Relaxed structures: PbI2 on PdS2

In the stack, the two sheets are strained by up to about 3% to share a cell.

The stack (I36Pb18Pd22S44), relaxed in r2SCAN+rVV10:
120
Lattice="12.1874 0 0 -5.2783 26.7982 0 0 0 22.4893" pbc="T T F"
S 5.79 0.772 6.972
S 8.94 0.984 6.973
S 0.886 3.198 6.993
S 4.026 3.419 6.973
S 8.164 5.632 7.001
S -0.874 5.86 7.004
S 3.252 8.073 7.005
S 6.406 8.295 7.008
S -1.657 10.505 7.001
S 1.493 10.728 7.003
S 5.626 12.937 7.003
S 8.772 13.162 7.005
S 0.707 15.382 6.988
S 3.865 15.597 7.004
S 7.976 17.822 6.971
S -1.057 18.032 6.991
S 3.07 20.247 6.993
S 6.213 20.469 6.988
S -1.837 22.681 6.998
S 1.31 22.911 7
S 5.43 25.13 6.983
S -3.602 25.349 6.998
Pd -2.728 19.485 7.646
Pd 4.543 21.922 7.646
Pd -3.999 23.144 7.638
Pd 3.269 25.585 7.646
Pd 0 -0.003 7.66
Pd 3.635 1.221 7.656
Pd 7.271 2.435 7.652
Pd 10.913 3.657 7.656
Pd 2.361 4.871 7.657
Pd 6.002 6.092 7.657
Pd 9.638 7.307 7.666
Pd 1.09 8.529 7.665
Pd 4.729 9.743 7.668
Pd 8.372 10.962 7.662
Pd -0.183 12.179 7.658
Pd 3.466 13.396 7.655
Pd 7.098 14.615 7.655
Pd -1.453 15.836 7.659
Pd 2.189 17.049 7.653
Pd 5.82 18.273 7.664
Pd 0.912 20.708 7.652
Pd -0.366 24.358 7.651
S 10.501 1.446 8.272
S 1.47 1.683 8.313
S 5.583 3.886 8.276
S 8.749 4.112 8.315
S 0.683 6.327 8.309
S 3.839 6.548 8.31
S 7.964 8.76 8.314
S -1.075 8.987 8.315
S 3.05 11.197 8.312
S 6.212 11.417 8.313
S -1.86 13.632 8.317
S 1.303 13.854 8.278
S 5.425 16.064 8.306
S 8.57 16.305 8.278
S 0.518 18.504 8.271
S 3.656 18.735 8.317
S 7.786 20.949 8.268
S -1.252 21.155 8.305
S 2.872 23.386 8.298
S 6.02 23.591 8.264
S -2.041 25.808 8.299
S 1.098 26.046 8.273
I 2.924 0.666 11.728
I 2.043 5.111 11.71
I 9.866 6.614 11.686
I 5.51 8.109 11.693
I 1.157 9.59 11.695
I 8.986 11.081 11.687
I 4.622 12.581 11.706
I 0.251 14.063 11.749
I 8.095 15.525 11.749
I 3.739 17.029 11.718
I -0.635 18.527 11.74
I 7.212 19.992 11.742
I 2.871 21.489 11.702
I -1.487 23.008 11.704
I 10.757 2.169 11.756
I 6.411 3.632 11.754
I 6.355 24.504 11.751
I 2.016 25.962 11.751
Pb 0.31 0.17 13.613
Pb 8.141 1.662 13.617
Pb 3.781 3.149 13.606
Pb -0.569 4.64 13.602
Pb 7.266 6.13 13.599
Pb 2.908 7.616 13.593
Pb -1.447 9.103 13.589
Pb 6.386 10.591 13.593
Pb 2.029 12.078 13.6
Pb -2.329 13.566 13.605
Pb 5.503 15.055 13.606
Pb 1.147 16.547 13.611
Pb -3.209 18.037 13.612
Pb 4.622 19.523 13.602
Pb 0.268 21.013 13.601
Pb -4.087 22.503 13.607
Pb 3.742 23.99 13.608
Pb -0.616 25.476 13.603
I 5.541 1.17 15.485
I 1.185 2.664 15.485
I 9.015 4.151 15.483
I 4.661 5.64 15.481
I 0.305 7.132 15.481
I 8.134 8.617 15.479
I 3.779 10.102 15.479
I -0.576 11.585 15.482
I 7.248 13.076 15.484
I 2.894 14.568 15.483
I -1.457 16.054 15.485
I 6.369 17.543 15.486
I 2.014 19.037 15.484
I -2.336 20.525 15.483
I 5.5 22.008 15.484
I 1.14 23.5 15.484
I -3.214 24.988 15.484
I 4.619 26.474 15.486
